Relaxed structures from a DFT study of Co on Si's site in SiC (P63mc)

They can include metastable forms and reference structures, such as a clean host or a free molecule. Learned potentials proposed many of the starting structures, and made any amorphous part.

A periodic cell (C200CoSi199, charge -1, net moment 4 μB), relaxed in HSEsol:
400
Lattice="15.3109 0 0 -7.6554 13.2596 0 0 0 20.0429" pbc="T T T"
Si -0.001 0.001 0.001
Si 3.061 0 0
Si 6.124 0 0
Si 9.186 0 -0.001
Si 12.249 0 -0.002
Si -1.531 2.652 0
Si 1.53 2.653 0.001
Si 4.593 2.653 0
Si 7.655 2.653 0
Si 10.716 2.653 -0.002
Si -3.063 5.304 0
Si 0 5.304 0.001
Si 3.061 5.304 0.001
Si 6.124 5.304 0.001
Si 9.186 5.304 0
Si -4.594 7.956 0
Si -1.533 7.956 -0.002
Si 1.532 7.956 -0.002
Si 4.593 7.956 0
Si 7.655 7.956 0
Si -6.125 10.608 0.001
Si -3.063 10.608 0
Si 0 10.608 -0.001
Si 3.062 10.608 0
Si 6.124 10.608 0
C -0.001 0.001 1.878
C 3.062 -0.001 1.876
C 6.124 0 1.878
C 9.186 0 1.877
C -1.533 2.652 1.876
C 1.531 2.652 1.877
C 4.594 2.653 1.876
C 7.654 2.653 1.878
C 10.715 2.653 1.874
C -3.064 5.305 1.876
C -0.001 5.305 1.876
C 3.061 5.304 1.878
C 6.123 5.304 1.879
C 9.185 5.305 1.879
C -4.594 7.956 1.879
C -1.534 7.958 1.874
C 1.532 7.957 1.874
C 4.592 7.956 1.879
C 7.654 7.956 1.879
C -6.125 10.608 1.879
C -3.063 10.608 1.878
C -0.001 10.608 1.877
C 3.062 10.608 1.878
C 6.124 10.608 1.879
C 4.592 13.258 1.874
Si -0.001 1.77 2.511
Si 3.063 1.768 2.506
Si 6.123 1.769 2.507
Si 9.186 1.769 2.506
Si 12.245 1.767 2.502
Si -1.532 4.421 2.509
Si 1.529 4.42 2.511
Si 4.591 4.42 2.508
Si 7.654 4.42 2.507
Si 10.718 4.42 2.507
Si -3.062 7.072 2.507
Si -0.001 7.076 2.501
Si 3.06 7.071 2.508
Si 6.123 7.072 2.507
Si 9.186 7.072 2.507
Si -4.594 9.724 2.507
Si -1.532 9.724 2.506
Si 1.531 9.724 2.506
Si 4.592 9.724 2.507
Si 7.655 9.725 2.507
Si -6.125 12.378 2.508
Si -3.063 12.376 2.507
Si -0.001 12.376 2.506
Si 3.062 12.376 2.506
Si 6.124 12.378 2.508
C -0.001 1.77 4.391
C 3.066 1.766 4.382
C 6.125 1.768 4.39
C 9.184 1.768 4.389
C 12.239 1.764 4.374
C -1.534 4.421 4.386
C 1.529 4.42 4.391
C 4.592 4.42 4.392
C 7.654 4.42 4.391
C 10.716 4.42 4.39
C -3.063 7.073 4.39
C -0.002 7.082 4.374
C 3.061 7.072 4.391
C 6.123 7.072 4.392
C 9.185 7.073 4.391
C -4.594 9.725 4.391
C -1.533 9.726 4.389
C 1.531 9.725 4.389
C 4.593 9.724 4.391
C 7.655 9.725 4.392
C -6.125 12.377 4.392
C -3.062 12.375 4.39
C 0 12.376 4.39
C 3.061 12.375 4.389
C 6.124 12.377 4.391
Si -0.001 0.007 5.015
Si 3.063 0.003 5.014
Si 6.124 0 5.01
Si 9.186 0.001 5.01
Si 12.247 0.004 5.011
Si 1.531 2.652 5.027
Si 4.591 2.65 5.014
Si 7.654 2.652 5.011
Si 10.717 2.651 5.011
Si 13.772 2.651 5.015
Si -3.059 5.302 5.014
Si -0.003 5.311 5.015
Si 3.056 5.301 5.015
Si 6.122 5.303 5.012
Si 9.187 5.303 5.012
Si -4.593 7.956 5.012
Si -1.53 7.956 5.011
Si 1.527 7.955 5.011
Si 4.59 7.955 5.012
Si 7.654 7.956 5.011
Si -6.125 10.61 5.012
Si -3.062 10.609 5.011
Si -0.001 10.608 5.01
Si 3.061 10.608 5.011
Si 6.123 10.61 5.012
C 0 0.001 6.892
C 6.126 -0.001 6.89
C 9.186 0 6.889
C 1.614 2.604 6.872
C 13.698 2.618 6.853
C 4.611 2.652 6.892
C 7.655 2.652 6.89
C 10.7 2.654 6.89
C 3.062 5.303 6.892
C 6.124 5.305 6.891
C 9.183 5.306 6.891
C 12.243 5.307 6.891
C -0.011 5.392 6.853
C -1.542 7.97 6.89
C 1.536 7.964 6.89
C 4.594 7.956 6.891
C 7.654 7.957 6.89
C 10.714 7.958 6.891
C -6.126 10.607 6.891
C -3.063 10.608 6.89
C 0 10.609 6.889
C 3.062 10.608 6.89
C 6.124 10.607 6.891
C -4.585 13.244 6.892
C 4.589 13.251 6.89
Si 1.539 0.887 7.515
Si 4.593 0.884 7.515
Si 7.656 0.884 7.515
Si 10.719 0.886 7.513
Si 13.778 0.899 7.511
Co 0.003 3.534 7.514
Si 3.063 3.528 7.515
Si 6.128 3.535 7.517
Si 9.183 3.536 7.516
Si 12.248 3.531 7.512
Si -1.527 6.191 7.512
Si 1.518 6.182 7.511
Si 4.588 6.186 7.516
Si 7.654 6.189 7.516
Si 10.719 6.187 7.515
Si -3.064 8.843 7.516
Si -0.002 8.837 7.513
Si 3.061 8.841 7.515
Si 6.123 8.841 7.516
Si 9.185 8.841 7.516
Si -4.591 11.489 7.517
Si -1.531 11.491 7.515
Si 1.531 11.492 7.515
Si 4.592 11.492 7.515
Si 7.654 11.497 7.516
C 1.536 0.88 9.405
C 4.595 0.883 9.403
C 7.656 0.884 9.402
C 10.718 0.884 9.401
C 13.779 0.883 9.401
C 3.068 3.534 9.405
C 6.127 3.536 9.404
C 9.187 3.536 9.403
C 12.249 3.534 9.403
C -1.529 6.188 9.403
C 1.531 6.189 9.401
C 4.594 6.188 9.403
C 7.655 6.188 9.403
C 10.718 6.188 9.402
C -3.062 8.84 9.403
C 0 8.84 9.401
C 3.062 8.84 9.402
C 6.124 8.84 9.402
C 9.186 8.84 9.403
C -4.592 11.489 9.404
C -1.531 11.491 9.402
C 1.531 11.492 9.402
C 4.593 11.491 9.402
C 7.656 11.491 9.403
C 0.008 3.531 9.493
Si 0.001 0.005 10.016
Si 3.061 0.001 10.02
Si 6.124 0 10.019
Si 9.188 0.001 10.018
Si 12.252 0.003 10.017
Si -1.518 2.655 10.02
Si 1.527 2.654 10.025
Si 4.592 2.653 10.02
Si 7.657 2.652 10.02
Si 10.723 2.654 10.018
Si -3.057 5.301 10.015
Si 0.004 5.291 10.02
Si 3.058 5.3 10.016
Si 6.123 5.304 10.019
Si 9.188 5.304 10.019
Si -4.592 7.955 10.019
Si -1.53 7.951 10.018
Si 1.53 7.951 10.017
Si 4.592 7.955 10.019
Si 7.655 7.956 10.019
Si -6.125 10.609 10.019
Si -3.062 10.606 10.02
Si 0 10.606 10.018
Si 3.063 10.607 10.019
Si 6.125 10.609 10.019
C 0 0 11.901
C 6.125 -0.001 11.901
C 9.187 0 11.9
C 12.248 -0.001 11.901
C 1.541 2.646 11.915
C 13.772 2.647 11.912
C 4.596 2.65 11.903
C 7.656 2.651 11.901
C 10.717 2.651 11.902
C -3.062 5.304 11.9
C 0 5.313 11.912
C 3.062 5.304 11.901
C 6.124 5.304 11.901
C 9.187 5.304 11.901
C -4.593 7.956 11.901
C -1.531 7.957 11.902
C 1.531 7.957 11.901
C 4.593 7.956 11.901
C 7.655 7.956 11.901
C -6.124 10.608 11.901
C -3.061 10.607 11.901
C 0 10.608 11.9
C 3.062 10.608 11.901
C 6.124 10.608 11.901
C -4.59 13.258 11.903
Si 0.001 1.77 12.526
Si 3.065 1.766 12.532
Si 6.125 1.768 12.526
Si 9.187 1.768 12.526
Si 12.248 1.767 12.53
Si -1.528 4.418 12.525
Si 1.529 4.418 12.526
Si 4.592 4.419 12.525
Si 7.656 4.42 12.525
Si 10.72 4.419 12.525
Si -3.061 7.07 12.525
Si 0 7.073 12.53
Si 3.061 7.07 12.525
Si 6.124 7.071 12.525
Si 9.187 7.072 12.525
Si -4.593 9.724 12.525
Si -1.531 9.723 12.526
Si 1.531 9.723 12.525
Si 4.593 9.724 12.525
Si 7.655 9.724 12.525
Si -6.124 12.377 12.525
Si -3.062 12.375 12.526
Si 0.001 12.375 12.525
Si 3.063 12.376 12.525
Si 6.125 12.378 12.525
C 0 1.767 14.415
C 3.066 1.766 14.418
C 6.125 1.768 14.413
C 9.186 1.768 14.413
C 12.246 1.766 14.417
C -1.532 4.42 14.414
C 1.532 4.42 14.415
C 4.593 4.42 14.413
C 7.655 4.42 14.412
C 10.717 4.42 14.413
C -3.062 7.072 14.413
C 0 7.075 14.417
C 3.062 7.072 14.413
C 6.124 7.072 14.412
C 9.186 7.072 14.412
C -4.593 9.724 14.412
C -1.531 9.724 14.413
C 1.531 9.724 14.412
C 4.593 9.724 14.412
C 7.655 9.724 14.412
C -6.124 12.376 14.413
C -3.061 12.375 14.413
C 0 12.376 14.412
C 3.062 12.375 14.412
C 6.124 12.376 14.413
Si 0 0.001 15.031
Si 3.063 -0.001 15.032
Si 6.125 0 15.031
Si 9.187 0 15.03
Si 12.248 0 15.032
Si -1.531 2.652 15.03
Si 1.532 2.652 15.03
Si 4.594 2.652 15.032
Si 7.656 2.652 15.031
Si 10.717 2.652 15.032
Si -3.062 5.304 15.03
Si 0 5.304 15.03
Si 3.062 5.303 15.031
Si 6.124 5.304 15.03
Si 9.187 5.304 15.03
Si -4.593 7.956 15.03
Si -1.531 7.956 15.032
Si 1.531 7.956 15.032
Si 4.593 7.956 15.03
Si 7.655 7.956 15.03
Si -6.124 10.608 15.03
Si -3.062 10.608 15.031
Si 0 10.608 15.03
Si 3.062 10.608 15.03
Si 6.124 10.608 15.03
C 0 0 16.911
C 3.062 -0.001 16.912
C 6.124 0 16.911
C 9.186 0 16.911
C 12.248 -0.001 16.912
C -1.532 2.652 16.911
C 1.531 2.652 16.911
C 4.594 2.652 16.912
C 7.655 2.652 16.911
C 10.717 2.653 16.912
C -3.063 5.304 16.911
C 0 5.304 16.911
C 3.062 5.304 16.911
C 6.124 5.304 16.911
C 9.186 5.304 16.91
C -4.594 7.956 16.91
C -1.532 7.956 16.912
C 1.532 7.956 16.912
C 4.593 7.956 16.911
C 7.655 7.956 16.911
C -6.125 10.608 16.911
C -3.063 10.608 16.911
C 0 10.608 16.911
C 3.062 10.608 16.91
C 6.124 10.608 16.911
Si 1.531 0.884 17.538
Si 4.593 0.884 17.538
Si 7.655 0.884 17.537
Si 10.717 0.884 17.537
Si 13.78 0.884 17.538
Si 0 3.536 17.537
Si 3.062 3.536 17.538
Si 6.124 3.536 17.538
Si 9.186 3.537 17.537
Si 12.249 3.536 17.537
Si -1.531 6.188 17.537
Si 1.531 6.188 17.538
Si 4.593 6.188 17.538
Si 7.655 6.188 17.538
Si 10.717 6.188 17.537
Si -3.063 8.84 17.537
Si 0 8.84 17.537
Si 3.062 8.84 17.537
Si 6.124 8.84 17.538
Si 9.186 8.84 17.538
Si -4.594 11.491 17.538
Si -1.531 11.492 17.537
Si 1.531 11.492 17.537
Si 4.593 11.491 17.537
Si 7.655 11.492 17.538
C 1.531 0.884 19.423
C 4.593 0.884 19.423
C 7.655 0.884 19.422
C 10.717 0.884 19.422
C 13.779 0.884 19.422
C 0 3.536 19.422
C 3.062 3.536 19.423
C 6.124 3.537 19.422
C 9.185 3.537 19.422
C 12.248 3.536 19.422
C -1.532 6.188 19.422
C 1.531 6.188 19.422
C 4.593 6.188 19.423
C 7.655 6.188 19.423
C 10.716 6.189 19.422
C -3.064 8.84 19.422
C -0.001 8.84 19.422
C 3.063 8.84 19.421
C 6.124 8.84 19.423
C 9.186 8.84 19.423
C -4.594 11.491 19.422
C -1.532 11.492 19.422
C 1.531 11.492 19.422
C 4.593 11.491 19.422
C 7.655 11.492 19.423

A periodic cell (C200CoSi199, charge -2, net moment 3 μB), relaxed in HSEsol:
400
Lattice="15.3109 0 0 -7.6554 13.2596 0 0 0 20.0429" pbc="T T T"
Si -0.001 0.001 0.003
Si 3.061 -0.001 -0.001
Si 6.123 0.001 0.001
Si 9.186 0.001 0.001
Si 12.249 -0.001 0
Si -1.531 2.653 0.004
Si 1.53 2.653 0.004
Si 4.593 2.654 -0.001
Si 7.655 2.653 0.001
Si 10.717 2.654 0
Si -3.062 5.304 0.003
Si -0.001 5.303 0.004
Si 3.061 5.304 0.003
Si 6.124 5.304 0.002
Si 9.186 5.304 0.002
Si -4.594 7.956 0.002
Si -1.533 7.956 0
Si 1.532 7.956 0
Si 4.593 7.956 0.002
Si 7.655 7.956 0.002
Si -6.125 10.608 0.002
Si -3.063 10.608 0.001
Si -0.001 10.608 0.001
Si 3.062 10.608 0.001
Si 6.124 10.608 0.002
C -0.001 0.001 1.878
C 6.124 0 1.877
C 9.186 0 1.877
C -1.532 2.652 1.876
C 1.531 2.652 1.876
C 4.595 2.654 1.872
C 7.655 2.653 1.877
C 10.714 2.654 1.872
C -3.062 5.304 1.878
C -0.001 5.305 1.876
C 3.061 5.304 1.878
C 6.124 5.304 1.879
C 9.186 5.304 1.879
C -4.594 7.956 1.879
C -1.534 7.958 1.872
C 1.533 7.958 1.872
C 4.593 7.956 1.879
C 7.655 7.956 1.88
C -6.125 10.608 1.879
C -3.063 10.608 1.877
C -0.001 10.608 1.877
C 3.062 10.608 1.877
C 6.124 10.608 1.879
C -4.594 13.257 1.873
C 4.592 13.257 1.872
Si -0.001 1.771 2.518
Si 3.064 1.767 2.505
Si 6.123 1.769 2.508
Si 9.187 1.769 2.508
Si 12.245 1.767 2.505
Si -1.53 4.419 2.518
Si 1.528 4.419 2.518
Si 4.59 4.419 2.51
Si 7.655 4.42 2.509
Si 10.72 4.419 2.51
Si -3.061 7.07 2.51
Si -0.001 7.076 2.505
Si 3.06 7.071 2.51
Si 6.123 7.072 2.509
Si 9.187 7.072 2.509
Si -4.594 9.724 2.509
Si -1.532 9.723 2.508
Si 1.531 9.723 2.508
Si 4.593 9.724 2.509
Si 7.655 9.725 2.509
Si -6.125 12.379 2.51
Si -3.064 12.376 2.508
Si -0.001 12.376 2.507
Si 3.063 12.376 2.508
Si 6.124 12.379 2.51
C -0.001 1.769 4.39
C 3.072 1.762 4.37
C 6.126 1.768 4.389
C 9.184 1.768 4.389
C 12.237 1.762 4.37
C -1.531 4.42 4.39
C 1.53 4.42 4.39
C 4.592 4.42 4.391
C 7.655 4.421 4.392
C 10.717 4.42 4.391
C -3.062 7.072 4.391
C -0.001 7.085 4.37
C 3.061 7.072 4.391
C 6.124 7.072 4.392
C 9.186 7.072 4.392
C -4.594 9.724 4.392
C -1.533 9.726 4.389
C 1.531 9.726 4.389
C 4.593 9.724 4.392
C 7.655 9.724 4.392
C -6.125 12.377 4.391
C -3.062 12.374 4.389
C -0.001 12.376 4.389
C 3.06 12.374 4.389
C 6.124 12.377 4.391
Si -0.001 0.011 5.02
Si 3.063 0.006 5.015
Si 6.123 0.001 5.011
Si 9.187 0.001 5.011
Si 12.247 0.006 5.015
Si 1.537 2.649 5.038
Si 4.589 2.649 5.015
Si 10.721 2.649 5.015
Si 13.773 2.649 5.037
Si 7.655 2.651 5.013
Si -3.053 5.299 5.02
Si -0.001 5.312 5.037
Si 3.052 5.299 5.02
Si 6.121 5.302 5.014
Si 9.189 5.302 5.014
Si -4.59 7.955 5.014
Si -1.527 7.955 5.015
Si 1.525 7.955 5.015
Si 4.589 7.955 5.014
Si 7.655 7.956 5.013
Si -6.124 10.612 5.014
Si -3.061 10.609 5.013
Si -0.001 10.607 5.011
Si 3.06 10.609 5.013
Si 6.123 10.612 5.014
C -0.001 0 6.892
C 6.126 -0.001 6.889
C 9.184 -0.001 6.889
C 1.632 2.594 6.85
C 13.678 2.594 6.85
C 4.615 2.654 6.891
C 7.655 2.653 6.891
C 10.695 2.654 6.891
C -3.063 5.304 6.892
C 3.062 5.304 6.892
C 6.125 5.306 6.892
C 9.185 5.306 6.892
C -0.001 5.422 6.85
C -1.544 7.975 6.891
C 1.543 7.975 6.891
C 4.595 7.956 6.892
C 7.655 7.956 6.891
C 10.715 7.957 6.892
C -3.064 10.608 6.891
C -0.001 10.61 6.889
C 3.063 10.608 6.891
C 6.125 10.606 6.892
C 9.185 10.606 6.892
C -4.584 13.24 6.891
C 4.583 13.24 6.891
Si 1.538 0.906 7.506
Si 4.589 0.887 7.511
Si 7.655 0.885 7.513
Si 10.721 0.887 7.511
Si 13.771 0.906 7.505
Co -0.001 3.536 7.522
Si 3.047 3.519 7.505
Si 6.126 3.534 7.515
Si 9.184 3.534 7.515
Si 12.263 3.519 7.506
Si -1.509 6.184 7.505
Si 1.508 6.184 7.505
Si 4.584 6.183 7.515
Si 7.655 6.188 7.516
Si 10.726 6.183 7.515
Si -3.062 8.843 7.515
Si -0.001 8.836 7.511
Si 3.061 8.843 7.515
Si 6.123 8.84 7.516
Si 9.187 8.84 7.516
Si -4.591 11.491 7.515
Si -1.532 11.492 7.513
Si 1.531 11.492 7.513
Si 4.59 11.491 7.515
Si 7.655 11.503 7.515
C 1.533 0.885 9.402
C 4.593 0.884 9.402
C 7.655 0.884 9.402
C 10.716 0.884 9.402
C 13.776 0.885 9.402
C 3.063 3.534 9.402
C 6.125 3.536 9.404
C 9.185 3.536 9.404
C 12.247 3.534 9.402
C -1.53 6.19 9.402
C 1.529 6.19 9.402
C 4.592 6.188 9.403
C 7.655 6.188 9.403
C 10.717 6.188 9.403
C -3.063 8.841 9.404
C -0.001 8.841 9.402
C 3.062 8.841 9.404
C 6.124 8.84 9.403
C 9.186 8.84 9.403
C -4.593 11.491 9.404
C -1.531 11.492 9.402
C 1.53 11.492 9.402
C 4.592 11.491 9.404
C 7.655 11.492 9.403
C -0.001 3.536 9.537
Si -0.001 0.012 10.009
Si 3.055 0.007 10.015
Si 6.121 0.002 10.016
Si 9.188 0.002 10.016
Si 12.255 0.007 10.015
Si -1.51 2.665 10.02
Si 1.509 2.665 10.02
Si 4.584 2.655 10.015
Si 7.655 2.654 10.018
Si 10.726 2.655 10.015
Si -3.053 5.298 10.009
Si -0.001 5.279 10.02
Si 3.051 5.298 10.009
Si 6.121 5.304 10.017
Si 9.189 5.304 10.017
Si -1.53 7.947 10.015
Si 1.529 7.947 10.015
Si -4.592 7.954 10.017
Si 4.591 7.954 10.017
Si 7.655 7.956 10.018
Si -6.126 10.611 10.017
Si -3.064 10.607 10.018
Si -0.001 10.605 10.016
Si 3.063 10.607 10.018
Si 6.125 10.611 10.017
C -0.001 0.001 11.9
C 3.064 -0.001 11.902
C 6.124 0 11.901
C 9.185 0 11.901
C 12.246 -0.001 11.902
C 1.545 2.644 11.922
C 13.765 2.644 11.922
C 4.595 2.651 11.902
C 7.655 2.652 11.901
C 10.715 2.651 11.902
C -3.062 5.304 11.9
C -0.001 5.321 11.921
C 3.061 5.304 11.9
C 6.124 5.304 11.901
C 9.186 5.304 11.901
C -4.593 7.956 11.901
C -1.531 7.959 11.902
C 1.53 7.959 11.902
C 4.592 7.956 11.901
C 7.655 7.956 11.901
C -6.125 10.608 11.901
C -3.062 10.608 11.901
C -0.001 10.609 11.901
C 3.061 10.608 11.901
C 6.124 10.608 11.901
Si -0.001 1.774 12.523
Si 3.063 1.768 12.532
Si 6.123 1.769 12.524
Si 9.187 1.769 12.524
Si 12.247 1.768 12.532
Si -1.527 4.418 12.523
Si 1.526 4.418 12.523
Si 4.589 4.419 12.522
Si 7.655 4.42 12.523
Si 10.721 4.419 12.522
Si -3.06 7.069 12.522
Si -0.001 7.073 12.532
Si 3.059 7.069 12.522
Si 6.123 7.072 12.524
Si 9.187 7.072 12.523
Si -4.594 9.724 12.523
Si -1.532 9.723 12.524
Si 1.531 9.723 12.524
Si 4.593 9.724 12.523
Si 7.655 9.725 12.524
Si -6.126 12.38 12.522
Si -3.064 12.376 12.524
Si -0.001 12.376 12.523
Si 3.063 12.376 12.524
Si 6.125 12.38 12.522
C -0.001 1.767 14.417
C 3.067 1.765 14.421
C 6.125 1.768 14.413
C 9.185 1.768 14.413
C 12.243 1.765 14.421
C -1.533 4.421 14.417
C 1.531 4.421 14.417
C 4.593 4.42 14.413
C 7.655 4.42 14.412
C 10.717 4.42 14.413
C -3.062 7.073 14.413
C -0.001 7.078 14.421
C 3.061 7.073 14.413
C 6.124 7.072 14.412
C 9.186 7.072 14.412
C -4.594 9.724 14.412
C -1.532 9.725 14.413
C 1.531 9.725 14.413
C 4.593 9.724 14.412
C 7.655 9.724 14.412
C -6.124 12.376 14.413
C -3.062 12.375 14.413
C -0.001 12.376 14.412
C 3.061 12.375 14.413
C 6.123 12.376 14.413
Si -0.001 0.002 15.03
Si 3.063 0 15.032
Si 6.124 0 15.029
Si 9.186 0 15.029
Si 12.247 0 15.032
Si -1.532 2.652 15.029
Si 1.531 2.652 15.029
Si 4.594 2.652 15.032
Si 7.655 2.652 15.029
Si 10.716 2.652 15.032
Si -3.061 5.303 15.03
Si -0.001 5.305 15.029
Si 3.06 5.303 15.03
Si 6.123 5.304 15.029
Si 9.187 5.304 15.029
Si -4.593 7.956 15.029
Si -1.531 7.957 15.032
Si 1.53 7.957 15.032
Si 4.592 7.956 15.029
Si 7.655 7.956 15.029
Si -6.125 10.609 15.029
Si -3.062 10.608 15.029
Si -0.001 10.608 15.029
Si 3.061 10.608 15.029
Si 6.124 10.609 15.029
C -0.001 -0.001 16.911
C 3.062 -0.001 16.912
C 6.124 0 16.91
C 9.186 0 16.91
C 12.248 -0.001 16.912
C -1.532 2.652 16.911
C 1.531 2.652 16.911
C 4.594 2.653 16.912
C 7.655 2.653 16.91
C 10.716 2.653 16.912
C -3.064 5.305 16.911
C -0.001 5.305 16.911
C 3.062 5.305 16.911
C 6.124 5.305 16.91
C 9.186 5.305 16.91
C -4.594 7.956 16.91
C -1.533 7.957 16.912
C 1.532 7.957 16.912
C 4.593 7.956 16.91
C 7.655 7.956 16.91
C -6.125 10.608 16.91
C -3.063 10.608 16.91
C -0.001 10.608 16.91
C 3.062 10.608 16.91
C 6.124 10.608 16.91
Si 1.53 0.885 17.538
Si 4.592 0.885 17.538
Si 7.655 0.885 17.537
Si 10.717 0.885 17.538
Si 13.78 0.885 17.538
Si -0.001 3.536 17.538
Si 3.061 3.536 17.538
Si 6.124 3.537 17.538
Si 9.186 3.537 17.538
Si 12.249 3.536 17.538
Si -1.531 6.188 17.538
Si 1.53 6.188 17.538
Si 4.592 6.188 17.538
Si 7.655 6.188 17.538
Si 10.717 6.188 17.538
Si -3.064 8.84 17.538
Si -0.001 8.84 17.538
Si 3.062 8.84 17.538
Si 6.124 8.84 17.538
Si 9.186 8.84 17.538
Si -4.594 11.491 17.538
Si -1.532 11.492 17.537
Si 1.531 11.492 17.537
Si 4.593 11.491 17.538
Si 7.655 11.492 17.538
C 1.53 0.884 19.422
C 4.593 0.884 19.421
C 7.655 0.885 19.422
C 10.717 0.884 19.422
C 13.779 0.884 19.422
C -0.001 3.536 19.421
C 3.062 3.537 19.422
C 6.125 3.537 19.421
C 9.185 3.537 19.421
C 12.248 3.537 19.422
C -1.532 6.188 19.422
C 1.531 6.188 19.422
C 4.593 6.188 19.423
C 7.655 6.189 19.423
C 10.717 6.188 19.423
C -3.064 8.841 19.421
C -0.001 8.84 19.421
C 3.063 8.841 19.421
C 6.124 8.84 19.423
C 9.186 8.84 19.423
C -4.594 11.491 19.421
C -1.532 11.492 19.422
C 1.531 11.492 19.422
C 4.593 11.491 19.421
C 7.655 11.492 19.423
